Relaxed structures from a DFT study of Al substituting for Si at the coincidence interface of C54 TiSi2(001) with Ru(0001)

They can include metastable forms and reference structures, such as a clean host or a free molecule. Learned potentials proposed many of the starting structures, and made any amorphous part.

A slab (AlRu48Si55Ti28), relaxed in r2SCAN with the first 24 atoms held:
132
Lattice="9.5153 0 0 4.7153 8.2648 0 0 0 34.15" pbc="T T F"
Ru 4.803 2.753 12.722
Ru 9.56 2.753 12.722
Ru 7.16 6.886 12.722
Ru 11.917 6.886 12.722
Ru 0.071 0.02 12.765
Ru 4.828 0.02 12.765
Ru 2.451 1.391 12.802
Ru 7.209 1.391 12.802
Ru 2.429 4.152 12.765
Ru 7.186 4.152 12.765
Ru 4.808 5.523 12.802
Ru 9.566 5.523 12.802
Si 1.7 2.829 14.694
Si 6.458 2.829 14.694
Si 4.114 4.127 14.698
Si 8.872 4.127 14.698
Si 4.057 6.962 14.694
Si 8.815 6.962 14.694
Si 6.471 8.259 14.698
Si 11.229 8.259 14.698
Ti 4.128 1.396 14.869
Ti 8.885 1.396 14.869
Ti 6.485 5.529 14.869
Ti 11.243 5.529 14.869
Ru 1.663 0.003 6.504
Ru 6.421 0.004 6.504
Ru 4.032 1.383 6.506
Ru 8.79 1.383 6.506
Ru 1.649 2.764 6.504
Ru 6.407 2.764 6.504
Ru 4.021 4.136 6.504
Ru 8.779 4.136 6.504
Ru 6.39 5.515 6.506
Ru 11.147 5.515 6.506
Ru 4.007 6.897 6.504
Ru 8.765 6.897 6.504
Ru 0.073 0.011 8.525
Ru 4.831 0.011 8.525
Ru 2.446 1.387 8.524
Ru 7.203 1.387 8.524
Ru 4.816 2.761 8.523
Ru 9.574 2.761 8.523
Ru 2.431 4.144 8.525
Ru 7.188 4.144 8.525
Ru 4.803 5.519 8.525
Ru 9.561 5.519 8.524
Ru 7.174 6.894 8.523
Ru 11.931 6.894 8.523
Ru 1.664 0.004 10.62
Ru 6.421 0.004 10.619
Ru 4.026 1.385 10.639
Ru 8.784 1.385 10.639
Ru 1.639 2.765 10.62
Ru 6.397 2.765 10.62
Ru 4.021 4.136 10.619
Ru 8.779 4.136 10.619
Ru 6.384 5.517 10.639
Ru 11.142 5.517 10.639
Ru 3.996 6.897 10.62
Ru 8.754 6.897 10.62
Si 0.665 0.798 16.949
Si 5.423 0.797 16.947
Ti 5.358 3.549 16.914
Ti 10.116 3.549 16.919
Si 3.022 4.929 16.946
Si 7.781 4.931 16.948
Ti 7.716 7.683 16.919
Ti 12.474 7.682 16.913
Si 2.934 2.162 16.96
Si 7.692 2.162 16.959
Si 5.293 6.296 16.957
Si 10.05 6.295 16.959
Si 3.042 0.811 19.09
Si 7.807 0.805 19.076
Si 10.095 2.148 19.081
Si 5.33 2.154 19.07
Ti 2.991 3.545 19.086
Ti 7.75 3.543 19.086
Si 5.404 4.94 19.074
Si 10.161 4.94 19.084
Si 7.69 6.283 19.079
Si 12.448 6.285 19.067
Ti 5.347 7.676 19.087
Ti 10.101 7.681 19.086
Si 4.161 0.086 21.222
Si 8.923 0.079 21.217
Ti 1.808 1.48 21.234
Ti 6.564 1.477 21.196
Si 4.212 2.875 21.223
Si 8.97 2.866 21.218
Si 6.521 4.214 21.206
Si 11.281 4.213 21.212
Ti 4.165 5.609 21.2
Ti 8.925 5.61 21.221
Si 6.568 7.004 21.219
Si 11.326 7.009 21.202
Si 6.522 0.082 23.322
Ti 8.944 1.464 23.344
Si 6.593 2.867 23.317
Si 4.131 4.216 23.333
Si 8.908 4.195 23.348
Ti 6.546 5.597 23.336
Ti 11.283 5.629 23.304
Si 4.173 6.975 23.344
Si 1.799 0.061 23.359
Ti 4.176 1.483 23.356
Si 1.822 2.914 23.383
Si 8.932 7.014 23.358
Si 0.659 0.77 25.471
Si 5.406 0.819 25.49
Si 7.7 2.105 25.471
Si 2.963 2.221 25.509
Ti 5.401 3.517 25.451
Si 7.769 4.907 25.465
Si 5.339 6.264 25.466
Si 10.107 6.285 25.47
Ti 12.474 7.708 25.453
Ti 10.064 3.5 25.554
Al 2.988 4.95 25.551
Ti 7.722 7.657 25.552
Si 7.783 0.733 27.638
Si 2.997 0.959 27.609
Si 10.08 1.938 27.618
Si 5.302 2.197 27.634
Ti 7.769 3.474 27.586
Si 5.254 4.892 27.586
Si 10.193 5.097 27.607
Si 7.713 6.068 27.605
Ti 5.384 7.6 27.609
Ti 10.037 7.715 27.622
Si 12.434 6.443 27.715
Ti 2.919 3.53 27.752

A slab (AlRu48Si55Ti28), relaxed in r2SCAN with the first 24 atoms held:
132
Lattice="9.5153 0 0 4.7153 8.2648 0 0 0 34.15" pbc="T T F"
Ru 4.803 2.753 12.722
Ru 9.56 2.753 12.722
Ru 7.16 6.886 12.722
Ru 11.917 6.886 12.722
Ru 0.071 0.02 12.765
Ru 4.828 0.02 12.765
Ru 2.451 1.391 12.802
Ru 7.209 1.391 12.802
Ru 2.429 4.152 12.765
Ru 7.186 4.152 12.765
Ru 4.808 5.523 12.802
Ru 9.566 5.523 12.802
Si 1.7 2.829 14.694
Si 6.458 2.829 14.694
Si 4.114 4.127 14.698
Si 8.872 4.127 14.698
Si 4.057 6.962 14.694
Si 8.815 6.962 14.694
Si 6.471 8.259 14.698
Si 11.229 8.259 14.698
Ti 4.128 1.396 14.869
Ti 8.885 1.396 14.869
Ti 6.485 5.529 14.869
Ti 11.243 5.529 14.869
Al 7.189 4.15 4.682
Ru 6.409 0.019 6.501
Ru 4.049 1.378 6.501
Ru 8.794 1.373 6.506
Ru 6.359 2.672 6.474
Ru 1.644 2.781 6.5
Ru 4.01 4.136 6.504
Ru 8.883 4.135 6.474
Ru 11.144 5.5 6.502
Ru 6.336 5.605 6.478
Ru 4.023 6.898 6.5
Ru 8.768 6.903 6.504
Ru 6.368 8.255 6.5
Ru 0.074 0.009 8.522
Ru 4.831 0.012 8.523
Ru 2.445 1.387 8.522
Ru 7.208 1.377 8.533
Ru 9.579 2.749 8.529
Ru 4.805 2.761 8.528
Ru 2.429 4.143 8.522
Ru 7.19 4.142 8.505
Ru 4.792 5.519 8.533
Ru 9.566 5.529 8.531
Ru 7.178 6.903 8.53
Ru 11.932 6.894 8.52
Ru 1.663 0.007 10.622
Ru 6.42 0.001 10.622
Ru 4.024 1.385 10.641
Ru 8.783 1.385 10.643
Ru 1.641 2.764 10.621
Ru 6.399 2.768 10.61
Ru 4.022 4.136 10.622
Ru 8.776 4.136 10.608
Ru 6.387 5.511 10.63
Ru 11.143 5.518 10.641
Ru 3.996 6.9 10.623
Ru 8.753 6.895 10.623
Si 0.665 0.797 16.947
Si 5.424 0.797 16.947
Ti 5.358 3.549 16.917
Ti 10.117 3.548 16.915
Si 3.023 4.929 16.947
Si 7.781 4.927 16.947
Ti 7.716 7.681 16.915
Ti 12.473 7.682 16.916
Si 2.935 2.163 16.958
Si 7.692 2.162 16.959
Si 5.291 6.294 16.96
Si 10.051 6.293 16.957
Si 3.045 0.807 19.079
Si 7.803 0.808 19.083
Si 5.335 2.15 19.073
Si 10.09 2.151 19.075
Ti 2.991 3.543 19.086
Ti 7.75 3.544 19.088
Si 5.405 4.94 19.081
Si 10.167 4.939 19.081
Si 7.695 6.285 19.071
Si 12.449 6.284 19.077
Ti 5.347 7.677 19.085
Ti 10.107 7.675 19.081
Si 4.169 0.079 21.204
Si 8.923 0.085 21.217
Ti 1.81 1.484 21.212
Ti 6.566 1.476 21.216
Si 4.216 2.877 21.213
Si 8.975 2.873 21.223
Si 6.521 4.208 21.216
Si 11.278 4.207 21.221
Ti 4.166 5.608 21.217
Ti 8.924 5.602 21.208
Si 6.568 6.997 21.204
Si 11.326 7.004 21.212
Si 1.792 0.079 23.315
Ti 4.181 1.478 23.321
Ti 6.556 5.607 23.333
Ti 11.309 5.613 23.335
Si 4.186 7.004 23.342
Si 8.952 7.003 23.319
Si 6.534 0.084 23.36
Ti 8.927 1.476 23.355
Si 1.832 2.876 23.379
Si 6.585 2.88 23.355
Si 4.153 4.198 23.36
Si 8.908 4.206 23.365
Si 0.658 0.777 25.431
Si 5.405 0.845 25.445
Ti 7.717 7.677 25.439
Si 3.015 2.102 25.525
Si 7.708 2.151 25.532
Ti 5.367 3.519 25.526
Si 2.986 4.923 25.466
Si 7.771 4.967 25.484
Si 5.351 6.244 25.464
Si 10.112 6.362 25.458
Ti 12.512 7.679 25.512
Ti 10.134 3.566 25.562
Si 3.078 0.806 27.644
Si 10.164 1.912 27.551
Ti 2.931 3.542 27.572
Ti 7.863 3.604 27.598
Si 5.426 4.987 27.579
Si 10.136 5.222 27.612
Si 12.518 6.145 27.573
Si 7.715 6.31 27.578
Ti 5.347 7.631 27.553
Ti 10.169 7.839 27.554
Si 7.807 0.954 27.658

A slab (AlRu48Si55Ti28), relaxed in r2SCAN with the first 24 atoms held:
132
Lattice="9.5153 0 0 4.7153 8.2648 0 0 0 34.15" pbc="T T F"
Ru 4.803 2.753 12.722
Ru 9.56 2.753 12.722
Ru 7.16 6.886 12.722
Ru 11.917 6.886 12.722
Ru 0.071 0.02 12.765
Ru 4.828 0.02 12.765
Ru 2.451 1.391 12.802
Ru 7.209 1.391 12.802
Ru 2.429 4.152 12.765
Ru 7.186 4.152 12.765
Ru 4.808 5.523 12.802
Ru 9.566 5.523 12.802
Si 1.7 2.829 14.694
Si 6.458 2.829 14.694
Si 4.114 4.127 14.698
Si 8.872 4.127 14.698
Si 4.057 6.962 14.694
Si 8.815 6.962 14.694
Si 6.471 8.259 14.698
Si 11.229 8.259 14.698
Ti 4.128 1.396 14.869
Ti 8.885 1.396 14.869
Ti 6.485 5.529 14.869
Ti 11.243 5.529 14.869
Ru 1.663 0.003 6.504
Ru 6.421 0.003 6.504
Ru 4.032 1.383 6.506
Ru 8.79 1.383 6.506
Ru 1.649 2.764 6.504
Ru 6.407 2.764 6.504
Ru 4.021 4.136 6.504
Ru 8.778 4.136 6.504
Ru 6.39 5.515 6.506
Ru 11.147 5.515 6.506
Ru 4.007 6.896 6.504
Ru 8.765 6.897 6.504
Ru 0.073 0.011 8.525
Ru 4.831 0.011 8.525
Ru 2.445 1.387 8.524
Ru 7.203 1.387 8.524
Ru 4.816 2.761 8.523
Ru 9.574 2.761 8.523
Ru 2.431 4.144 8.525
Ru 7.188 4.144 8.525
Ru 4.803 5.519 8.525
Ru 9.561 5.519 8.524
Ru 7.174 6.893 8.523
Ru 11.931 6.893 8.523
Ru 1.664 0.004 10.62
Ru 6.421 0.004 10.619
Ru 4.026 1.384 10.639
Ru 8.784 1.385 10.639
Ru 1.639 2.765 10.62
Ru 6.397 2.765 10.62
Ru 4.021 4.136 10.619
Ru 8.779 4.136 10.619
Ru 6.384 5.517 10.639
Ru 11.142 5.517 10.639
Ru 3.996 6.897 10.62
Ru 8.754 6.897 10.62
Si 0.666 0.797 16.947
Si 5.423 0.798 16.948
Ti 5.359 3.549 16.915
Ti 10.116 3.55 16.916
Si 3.023 4.929 16.947
Si 7.781 4.93 16.947
Ti 7.716 7.682 16.915
Ti 12.474 7.682 16.916
Si 2.935 2.162 16.96
Si 7.693 2.163 16.958
Si 5.293 6.294 16.959
Si 10.05 6.296 16.959
Si 3.048 0.808 19.081
Si 7.803 0.808 19.079
Si 5.333 2.151 19.075
Si 10.095 2.151 19.072
Ti 2.992 3.545 19.087
Ti 7.749 3.544 19.085
Si 5.407 4.94 19.08
Si 10.162 4.94 19.079
Si 7.69 6.284 19.074
Si 12.451 6.284 19.073
Ti 5.35 7.677 19.085
Ti 10.105 7.677 19.088
Si 4.165 0.082 21.221
Si 8.921 0.084 21.208
Ti 1.809 1.471 21.213
Ti 6.566 1.48 21.212
Si 4.214 2.869 21.22
Si 8.971 2.868 21.208
Si 6.521 4.208 21.215
Si 11.279 4.214 21.21
Ti 4.167 5.602 21.211
Ti 8.922 5.614 21.209
Si 6.571 7.007 21.214
Si 11.329 7 21.211
Si 6.539 0.072 23.324
Ti 8.945 1.477 23.336
Si 1.837 2.874 23.325
Si 8.901 4.204 23.317
Ti 6.547 5.61 23.331
Ti 11.304 5.604 23.339
Si 4.189 7.01 23.317
Si 1.789 0.075 23.365
Ti 4.187 1.476 23.353
Si 6.587 2.876 23.363
Si 4.152 4.202 23.361
Si 8.946 7.009 23.36
Ti 10.126 3.549 25.434
Si 7.765 4.902 25.445
Si 5.338 6.327 25.437
Si 0.652 0.84 25.493
Si 5.413 0.76 25.466
Si 7.756 2.116 25.509
Si 2.954 2.189 25.492
Ti 5.369 3.531 25.549
Si 3.012 4.976 25.489
Si 10.084 6.229 25.494
Ti 7.738 7.68 25.544
Ti 12.481 7.68 25.453
Si 3.004 1.008 27.63
Si 5.375 1.915 27.616
Ti 7.619 3.534 27.601
Ti 3.125 3.63 27.615
Si 10.167 4.816 27.645
Si 5.389 5.136 27.562
Si 7.736 6.102 27.56
Si 12.463 6.366 27.619
Ti 10.066 7.602 27.594
Ti 5.403 7.674 27.591
Si 7.823 0.765 27.652
Al 10.127 2.196 27.744

A slab (Ru48Si56Ti28), relaxed in r2SCAN with the first 24 atoms held:
132
Lattice="9.5153 0 0 4.7153 8.2648 0 0 0 34.15" pbc="T T F"
Ru 4.803 2.753 12.722
Ru 9.56 2.753 12.722
Ru 7.16 6.886 12.722
Ru 11.917 6.886 12.722
Ru 0.071 0.02 12.765
Ru 4.828 0.02 12.765
Ru 2.451 1.391 12.802
Ru 7.209 1.391 12.802
Ru 2.429 4.152 12.765
Ru 7.186 4.152 12.765
Ru 4.808 5.523 12.802
Ru 9.566 5.523 12.802
Si 1.7 2.829 14.694
Si 6.458 2.829 14.694
Si 4.114 4.127 14.698
Si 8.872 4.127 14.698
Si 4.057 6.962 14.694
Si 8.815 6.962 14.694
Si 6.471 8.259 14.698
Si 11.229 8.259 14.698
Ti 4.128 1.396 14.869
Ti 8.885 1.396 14.869
Ti 6.485 5.529 14.869
Ti 11.243 5.529 14.869
Ru 1.663 0.004 6.504
Ru 6.421 0.003 6.504
Ru 4.032 1.383 6.506
Ru 8.79 1.382 6.506
Ru 1.65 2.764 6.504
Ru 6.407 2.765 6.504
Ru 4.021 4.135 6.504
Ru 8.778 4.137 6.504
Ru 6.39 5.514 6.506
Ru 11.147 5.516 6.506
Ru 4.007 6.897 6.504
Ru 8.765 6.896 6.504
Ru 0.073 0.011 8.526
Ru 4.83 0.011 8.525
Ru 2.446 1.387 8.525
Ru 7.203 1.387 8.524
Ru 4.816 2.761 8.523
Ru 9.574 2.761 8.522
Ru 2.431 4.144 8.525
Ru 7.188 4.144 8.526
Ru 4.803 5.519 8.524
Ru 9.561 5.519 8.525
Ru 7.174 6.894 8.523
Ru 11.931 6.894 8.523
Ru 1.664 0.004 10.62
Ru 6.421 0.004 10.619
Ru 4.026 1.384 10.639
Ru 8.784 1.385 10.639
Ru 1.639 2.765 10.62
Ru 6.397 2.765 10.62
Ru 4.021 4.136 10.619
Ru 8.779 4.136 10.619
Ru 6.384 5.517 10.639
Ru 11.142 5.517 10.639
Ru 3.996 6.897 10.62
Ru 8.754 6.897 10.619
Si 0.666 0.797 16.947
Si 5.424 0.799 16.948
Ti 5.359 3.551 16.915
Ti 10.117 3.551 16.916
Si 3.024 4.93 16.947
Si 7.781 4.931 16.948
Ti 7.717 7.683 16.915
Ti 12.474 7.683 16.916
Si 2.936 2.163 16.959
Si 7.693 2.164 16.958
Si 5.294 6.296 16.959
Si 10.051 6.297 16.958
Si 3.05 0.81 19.081
Si 7.803 0.809 19.078
Si 5.334 2.152 19.074
Si 10.095 2.152 19.072
Ti 2.994 3.546 19.086
Ti 7.749 3.545 19.086
Si 5.408 4.942 19.081
Si 10.161 4.942 19.078
Si 7.691 6.284 19.074
Si 12.453 6.285 19.072
Ti 5.351 7.679 19.086
Ti 10.106 7.678 19.086
Si 4.165 0.082 21.217
Si 8.922 0.086 21.208
Ti 1.81 1.472 21.212
Ti 6.567 1.484 21.212
Si 4.215 2.873 21.218
Si 8.973 2.869 21.208
Si 6.523 4.215 21.218
Si 11.28 4.218 21.208
Ti 4.168 5.604 21.212
Ti 8.925 5.616 21.212
Si 6.573 7.006 21.218
Si 11.331 7.002 21.208
Si 6.541 0.074 23.316
Ti 4.191 1.478 23.345
Ti 8.949 1.478 23.336
Si 1.84 2.881 23.316
Si 8.899 4.206 23.316
Ti 6.549 5.61 23.345
Ti 11.307 5.61 23.335
Si 4.198 7.013 23.317
Si 1.795 0.074 23.364
Si 6.586 2.88 23.365
Si 4.153 4.206 23.364
Si 8.944 7.013 23.365
Ti 10.127 3.543 25.442
Ti 12.484 7.675 25.442
Si 5.405 0.755 25.46
Si 0.656 0.853 25.491
Si 7.725 2.1 25.491
Si 2.974 2.198 25.46
Si 7.763 4.887 25.46
Si 3.012 4.985 25.491
Si 10.083 6.232 25.49
Si 5.333 6.331 25.46
Ti 5.369 3.543 25.559
Ti 7.727 7.675 25.559
Si 3.014 1.027 27.6
Si 5.373 1.925 27.602
Ti 7.683 3.474 27.599
Ti 3.056 3.612 27.599
Si 5.366 5.16 27.601
Si 7.725 6.058 27.602
Ti 10.041 7.604 27.598
Ti 5.411 7.746 27.599
Si 7.785 0.681 27.657
Si 10.111 2.272 27.657
Si 10.145 4.814 27.657
Si 12.468 6.404 27.657
